Relaxed structures from a DFT study of SiCl2SiCl3 adsorbed on Co/Si-terminated CoSi2(110)

They can include metastable forms and reference structures, such as a clean host or a free molecule. Learned potentials proposed many of the starting structures, and made any amorphous part.

A slab (Cl5Co30Si62), relaxed in rev-vdW-DF2 with the first 54 atoms held:
97
Lattice="11.3475 0 0 -3.7825 10.6985 0 0 0 27.5" pbc="T T F"
Co 0 0 6
Si 6.935 0.446 6
Si 9.456 1.337 6
Co 5.043 1.783 6
Si 0.63 2.229 6
Si 3.152 3.12 6
Co -1.261 3.566 6
Si 5.674 4.012 6
Si 8.195 4.904 6
Co 3.783 5.349 6
Si -0.63 5.795 6
Si 1.891 6.687 6
Co -2.522 7.132 6
Si 4.413 7.578 6
Si 6.935 8.47 6
Co 2.522 8.915 6
Si -1.891 9.361 6
Si 0.63 10.253 6
Si 1.261 0.446 7.891
Co 8.195 0.892 7.891
Si 3.783 1.337 7.891
Si 6.304 2.229 7.891
Co 1.891 2.675 7.891
Si 8.826 3.12 7.891
Si 0 4.012 7.891
Co 6.935 4.458 7.891
Si 2.522 4.904 7.891
Si 5.043 5.795 7.891
Co 0.63 6.241 7.891
Si 7.565 6.687 7.891
Si -1.261 7.578 7.891
Co 5.674 8.024 7.891
Si 1.261 8.47 7.891
Si 3.782 9.361 7.891
Co -0.63 9.807 7.891
Si 6.304 10.253 7.891
Co 0 0 9.783
Si 6.935 0.446 9.783
Si 9.456 1.337 9.783
Co 5.043 1.783 9.783
Si 0.63 2.229 9.783
Si 3.152 3.12 9.783
Co -1.261 3.566 9.783
Si 5.674 4.012 9.783
Si 8.195 4.904 9.783
Co 3.783 5.349 9.783
Si -0.63 5.795 9.783
Si 1.891 6.687 9.783
Co -2.522 7.132 9.783
Si 4.413 7.578 9.783
Si 6.935 8.47 9.783
Co 2.522 8.915 9.783
Si -1.891 9.361 9.783
Si 0.63 10.253 9.783
Co 8.194 0.911 11.607
Co 6.943 4.451 11.595
Co 5.683 8.019 11.612
Si 1.244 0.451 11.68
Si 3.788 1.35 11.696
Si 6.297 2.235 11.702
Co 1.881 2.677 11.653
Si 8.858 3.131 11.743
Si -0.03 3.985 11.729
Si 2.546 4.892 11.695
Si 5.053 5.789 11.7
Co 0.635 6.234 11.718
Si 7.571 6.683 11.696
Si -1.28 7.574 11.684
Si 1.282 8.478 11.693
Si 3.8 9.373 11.682
Co -0.631 9.801 11.708
Si 6.302 10.258 11.679
Si -0.726 5.791 13.444
Co 11.327 -0.001 13.544
Si 9.399 1.292 13.547
Si 0.625 2.21 13.535
Si 3.161 3.122 13.534
Si 8.084 4.882 13.538
Si 2.032 6.731 13.46
Si -1.989 9.314 13.493
Si 0.731 10.287 13.494
Si 7.007 0.491 13.579
Co 5.055 1.809 13.568
Si 5.766 4.034 13.588
Co 3.825 5.335 13.563
Co 8.792 7.096 13.643
Si 4.497 7.599 13.587
Si 6.88 8.462 13.566
Co 2.573 8.936 13.55
Co 10.065 3.587 13.689
Si 8.669 7.045 15.874
Cl 9.91 3.531 16.15
Cl 0.783 5.977 16.606
Cl 6.867 6.49 16.807
Si -1.212 5.51 16.943
Cl -2.09 8.784 16.917
Cl -1.476 5.256 18.958

A slab (Cl5Co30Si62), relaxed in rev-vdW-DF2 with the first 54 atoms held:
97
Lattice="11.3475 0 0 -3.7825 10.6985 0 0 0 27.5" pbc="T T F"
Co 0 0 6
Si 6.935 0.446 6
Si 9.456 1.337 6
Co 5.043 1.783 6
Si 0.63 2.229 6
Si 3.152 3.12 6
Co -1.261 3.566 6
Si 5.674 4.012 6
Si 8.195 4.904 6
Co 3.783 5.349 6
Si -0.63 5.795 6
Si 1.891 6.687 6
Co -2.522 7.132 6
Si 4.413 7.578 6
Si 6.935 8.47 6
Co 2.522 8.915 6
Si -1.891 9.361 6
Si 0.63 10.253 6
Si 1.261 0.446 7.891
Co 8.195 0.892 7.891
Si 3.783 1.337 7.891
Si 6.304 2.229 7.891
Co 1.891 2.675 7.891
Si 8.826 3.12 7.891
Si 0 4.012 7.891
Co 6.935 4.458 7.891
Si 2.522 4.904 7.891
Si 5.043 5.795 7.891
Co 0.63 6.241 7.891
Si 7.565 6.687 7.891
Si -1.261 7.578 7.891
Co 5.674 8.024 7.891
Si 1.261 8.47 7.891
Si 3.782 9.361 7.891
Co -0.63 9.807 7.891
Si 6.304 10.253 7.891
Co 0 0 9.783
Si 6.935 0.446 9.783
Si 9.456 1.337 9.783
Co 5.043 1.783 9.783
Si 0.63 2.229 9.783
Si 3.152 3.12 9.783
Co -1.261 3.566 9.783
Si 5.674 4.012 9.783
Si 8.195 4.904 9.783
Co 3.783 5.349 9.783
Si -0.63 5.795 9.783
Si 1.891 6.687 9.783
Co -2.522 7.132 9.783
Si 4.413 7.578 9.783
Si 6.935 8.47 9.783
Co 2.522 8.915 9.783
Si -1.891 9.361 9.783
Si 0.63 10.253 9.783
Co 8.203 0.89 11.604
Co 6.942 4.457 11.61
Co 5.678 8.034 11.608
Si 1.255 0.442 11.677
Si 3.802 1.342 11.695
Si 6.319 2.234 11.682
Co 1.892 2.686 11.714
Si 8.85 3.131 11.738
Si -0.046 4.02 11.723
Si 2.538 4.929 11.696
Si 5.05 5.805 11.692
Co 0.624 6.23 11.651
Si 7.565 6.691 11.685
Si -1.272 7.559 11.68
Si 1.276 8.457 11.694
Si 3.782 9.358 11.698
Co -0.636 9.806 11.714
Si 6.319 10.251 11.702
Si 0.549 2.197 13.431
Si 9.377 1.275 13.529
Co 5.098 1.802 13.548
Si 3.277 3.177 13.476
Si -0.651 5.814 13.529
Si 1.889 6.686 13.535
Si -2 9.323 13.484
Si 0.741 10.282 13.485
Co -0.002 0.028 13.641
Si 6.998 0.451 13.568
Si 5.742 4.059 13.584
Si 8.12 4.902 13.551
Co 3.804 5.392 13.566
Co 8.807 7.12 13.551
Si 4.515 7.619 13.578
Si 6.872 8.452 13.585
Co 2.555 8.898 13.567
Co 10.077 3.535 13.69
Si 0.41 0.23 15.823
Cl -1.195 3.58 16.159
Cl 2.242 1.135 16.402
Si 10.277 1.629 17.049
Cl 7.866 9.212 17.03
Cl 8.34 0.926 17.103
Cl -0.473 2.034 18.968

A slab (Cl5Co30Si62), relaxed in rev-vdW-DF2 with the first 54 atoms held:
97
Lattice="11.3475 0 0 -3.7825 10.6985 0 0 0 27.5" pbc="T T F"
Co 0 0 6
Si 6.935 0.446 6
Si 9.456 1.337 6
Co 5.043 1.783 6
Si 0.63 2.229 6
Si 3.152 3.12 6
Co -1.261 3.566 6
Si 5.674 4.012 6
Si 8.195 4.904 6
Co 3.783 5.349 6
Si -0.63 5.795 6
Si 1.891 6.687 6
Co -2.522 7.132 6
Si 4.413 7.578 6
Si 6.935 8.47 6
Co 2.522 8.915 6
Si -1.891 9.361 6
Si 0.63 10.253 6
Si 1.261 0.446 7.891
Co 8.195 0.892 7.891
Si 3.783 1.337 7.891
Si 6.304 2.229 7.891
Co 1.891 2.675 7.891
Si 8.826 3.12 7.891
Si 0 4.012 7.891
Co 6.935 4.458 7.891
Si 2.522 4.904 7.891
Si 5.043 5.795 7.891
Co 0.63 6.241 7.891
Si 7.565 6.687 7.891
Si -1.261 7.578 7.891
Co 5.674 8.024 7.891
Si 1.261 8.47 7.891
Si 3.782 9.361 7.891
Co -0.63 9.807 7.891
Si 6.304 10.253 7.891
Co 0 0 9.783
Si 6.935 0.446 9.783
Si 9.456 1.337 9.783
Co 5.043 1.783 9.783
Si 0.63 2.229 9.783
Si 3.152 3.12 9.783
Co -1.261 3.566 9.783
Si 5.674 4.012 9.783
Si 8.195 4.904 9.783
Co 3.783 5.349 9.783
Si -0.63 5.795 9.783
Si 1.891 6.687 9.783
Co -2.522 7.132 9.783
Si 4.413 7.578 9.783
Si 6.935 8.47 9.783
Co 2.522 8.915 9.783
Si -1.891 9.361 9.783
Si 0.63 10.253 9.783
Co 8.204 0.866 11.614
Co 5.654 8.001 11.604
Co -0.638 9.806 11.637
Si 1.25 0.461 11.698
Si 3.781 1.335 11.674
Si 6.313 2.186 11.658
Co 1.918 2.706 11.674
Si 8.806 3.105 11.667
Si -0.017 3.981 11.689
Co 6.904 4.466 11.652
Si 2.577 4.886 11.738
Co 0.65 6.232 11.726
Si 7.563 6.699 11.682
Si -1.273 7.591 11.679
Si 1.272 8.525 11.693
Si 3.755 9.353 11.729
Si 6.319 10.232 11.701
Si 5.005 5.787 11.77
Si 2.027 6.744 13.337
Si -0.758 5.746 13.447
Co 5.019 1.776 13.511
Si 0.631 2.232 13.543
Co 10.041 3.522 13.538
Si 5.732 3.955 13.508
Si 8.169 4.889 13.534
Co 8.806 7.144 13.543
Si -1.883 9.369 13.546
Si 0.618 10.26 13.534
Co 11.343 0.002 13.57
Si 6.96 0.487 13.553
Si 9.381 1.29 13.559
Si 3.152 3.155 13.619
Si 4.548 7.642 13.574
Si 6.872 8.47 13.571
Co 2.533 8.903 13.658
Co 3.747 5.464 14.032
Si 5.317 4.91 15.584
Si 2.668 6.156 15.898
Cl 2.59 8.374 16.009
Cl 0.577 5.721 16.079
Cl 6.497 6.257 16.618
Cl 5.156 3.256 16.836
Cl 3.192 5.826 17.886

A slab (Cl5Co30Si62), relaxed in rev-vdW-DF2 with the first 54 atoms held:
97
Lattice="11.3475 0 0 -3.7825 10.6985 0 0 0 27.5" pbc="T T F"
Co 0 0 6
Si 6.935 0.446 6
Si 9.456 1.337 6
Co 5.043 1.783 6
Si 0.63 2.229 6
Si 3.152 3.12 6
Co -1.261 3.566 6
Si 5.674 4.012 6
Si 8.195 4.904 6
Co 3.783 5.349 6
Si -0.63 5.795 6
Si 1.891 6.687 6
Co -2.522 7.132 6
Si 4.413 7.578 6
Si 6.935 8.47 6
Co 2.522 8.915 6
Si -1.891 9.361 6
Si 0.63 10.253 6
Si 1.261 0.446 7.891
Co 8.195 0.892 7.891
Si 3.783 1.337 7.891
Si 6.304 2.229 7.891
Co 1.891 2.675 7.891
Si 8.826 3.12 7.891
Si 0 4.012 7.891
Co 6.935 4.458 7.891
Si 2.522 4.904 7.891
Si 5.043 5.795 7.891
Co 0.63 6.241 7.891
Si 7.565 6.687 7.891
Si -1.261 7.578 7.891
Co 5.674 8.024 7.891
Si 1.261 8.47 7.891
Si 3.782 9.361 7.891
Co -0.63 9.807 7.891
Si 6.304 10.253 7.891
Co 0 0 9.783
Si 6.935 0.446 9.783
Si 9.456 1.337 9.783
Co 5.043 1.783 9.783
Si 0.63 2.229 9.783
Si 3.152 3.12 9.783
Co -1.261 3.566 9.783
Si 5.674 4.012 9.783
Si 8.195 4.904 9.783
Co 3.783 5.349 9.783
Si -0.63 5.795 9.783
Si 1.891 6.687 9.783
Co -2.522 7.132 9.783
Si 4.413 7.578 9.783
Si 6.935 8.47 9.783
Co 2.522 8.915 9.783
Si -1.891 9.361 9.783
Si 0.63 10.253 9.783
Co 1.884 2.677 11.606
Co 0.627 6.24 11.597
Co -0.634 9.797 11.611
Si 1.257 0.444 11.681
Co 8.201 0.903 11.65
Si 3.774 1.33 11.689
Si 6.29 2.205 11.694
Si 8.871 3.116 11.731
Si -0.025 4.002 11.738
Co 6.935 4.447 11.72
Si 2.51 4.9 11.691
Si 5.023 5.792 11.693
Si 7.582 6.693 11.685
Si -1.267 7.578 11.697
Co 5.679 8.021 11.709
Si 1.263 8.467 11.705
Si 3.769 9.371 11.697
Si 6.312 10.268 11.681
Si 8.275 4.956 13.445
Co 0.013 0.01 13.546
Si 6.929 0.446 13.537
Si 9.468 1.318 13.537
Si 0.704 2.227 13.546
Si 5.537 3.961 13.462
Si -0.532 5.851 13.533
Si 4.313 7.545 13.493
Si 7.041 8.49 13.492
Co 5.019 1.746 13.558
Si 3.075 3.072 13.59
Co 3.734 5.335 13.557
Si 1.815 6.67 13.59
Co -2.473 7.124 13.643
Co 2.494 8.927 13.569
Si -1.843 9.394 13.571
Si 0.538 10.217 13.575
Co -1.247 3.597 13.69
Si -2.332 7.156 15.874
Cl -1.091 3.641 16.145
Cl 6.994 4.15 16.612
Cl -0.573 7.846 16.797
Si 8.841 5.04 16.941
Cl 7.475 8.141 16.93
Cl 9.212 5.011 18.954

A slab (Cl5Co30Si62), relaxed in rev-vdW-DF2 with the first 54 atoms held:
97
Lattice="11.3475 0 0 -3.7825 10.6985 0 0 0 27.5" pbc="T T F"
Co 0 0 6
Si 6.935 0.446 6
Si 9.456 1.337 6
Co 5.043 1.783 6
Si 0.63 2.229 6
Si 3.152 3.12 6
Co -1.261 3.566 6
Si 5.674 4.012 6
Si 8.195 4.904 6
Co 3.783 5.349 6
Si -0.63 5.795 6
Si 1.891 6.687 6
Co -2.522 7.132 6
Si 4.413 7.578 6
Si 6.935 8.47 6
Co 2.522 8.915 6
Si -1.891 9.361 6
Si 0.63 10.253 6
Si 1.261 0.446 7.891
Co 8.195 0.892 7.891
Si 3.783 1.337 7.891
Si 6.304 2.229 7.891
Co 1.891 2.675 7.891
Si 8.826 3.12 7.891
Si 0 4.012 7.891
Co 6.935 4.458 7.891
Si 2.522 4.904 7.891
Si 5.043 5.795 7.891
Co 0.63 6.241 7.891
Si 7.565 6.687 7.891
Si -1.261 7.578 7.891
Co 5.674 8.024 7.891
Si 1.261 8.47 7.891
Si 3.782 9.361 7.891
Co -0.63 9.807 7.891
Si 6.304 10.253 7.891
Co 0 0 9.783
Si 6.935 0.446 9.783
Si 9.456 1.337 9.783
Co 5.043 1.783 9.783
Si 0.63 2.229 9.783
Si 3.152 3.12 9.783
Co -1.261 3.566 9.783
Si 5.674 4.012 9.783
Si 8.195 4.904 9.783
Co 3.783 5.349 9.783
Si -0.63 5.795 9.783
Si 1.891 6.687 9.783
Co -2.522 7.132 9.783
Si 4.413 7.578 9.783
Si 6.935 8.47 9.783
Co 2.522 8.915 9.783
Si -1.891 9.361 9.783
Si 0.63 10.253 9.783
Co 8.195 0.883 11.586
Co 6.942 4.461 11.611
Co 5.679 8.031 11.606
Si 1.251 0.434 11.68
Si 3.804 1.34 11.691
Si 6.322 2.235 11.684
Co 1.899 2.686 11.7
Si 8.844 3.135 11.726
Si -0.046 4.021 11.723
Si 2.536 4.932 11.694
Si 5.051 5.804 11.694
Co 0.62 6.229 11.655
Si 7.568 6.69 11.689
Si -1.272 7.561 11.69
Si 1.277 8.454 11.699
Si 3.781 9.357 11.707
Co -0.635 9.804 11.731
Si 6.316 10.245 11.698
Si 0.573 2.191 13.413
Si 9.343 1.282 13.493
Co 5.099 1.805 13.542
Si 3.287 3.178 13.46
Si 1.887 6.685 13.539
Co 8.808 7.123 13.546
Si -2.036 9.351 13.498
Si 0.76 10.291 13.477
Si 7.013 0.46 13.603
Si 5.752 4.067 13.594
Si 8.135 4.886 13.567
Co 3.803 5.393 13.565
Si -0.654 5.791 13.552
Si 4.523 7.619 13.582
Si 6.875 8.454 13.583
Co 2.558 8.894 13.574
Co 11.292 0.049 13.66
Co 10.079 3.514 13.673
Si 10.938 0.615 15.794
Cl 10.272 2.758 16.062
Cl 2.644 2.361 16.733
Cl -1.116 9.726 16.856
Cl 5.772 10.289 16.975
Si 1.491 0.703 17.209
Cl 1.079 0.784 19.217
